Relaxed crystal structures

La3Nb8O24 (Pmm2), relaxed in r2SCAN:
{"group": "Pmm2", "cell": {"a": 7.83, "b": 7.943, "c": 7.871}, "sites": [["La", "1a", 0, 0, 0], ["La", "1a", 0, 0, 0.507], ["La", "1c", 0.5, 0, 0.0115], ["Nb", "4i", 0.2526, 0.2608, 0.2554], ["Nb", "4i", 0.2541, 0.2612, 0.7484], ["O", "2e", 0.2611, 0, 0.2356], ["O", "2e", 0.2097, 0, 0.7511], ["O", "2f", 0.2288, 0.5, 0.244], ["O", "2f", 0.2787, 0.5, 0.7474], ["O", "2g", 0, 0.2085, 0.2497], ["O", "2g", 0, 0.2571, 0.7506], ["O", "2h", 0.5, 0.2513, 0.239], ["O", "2h", 0.5, 0.2072, 0.7609], ["O", "4i", 0.2481, 0.2252, -0.0023], ["O", "4i", 0.2411, 0.2323, 0.4985]]}
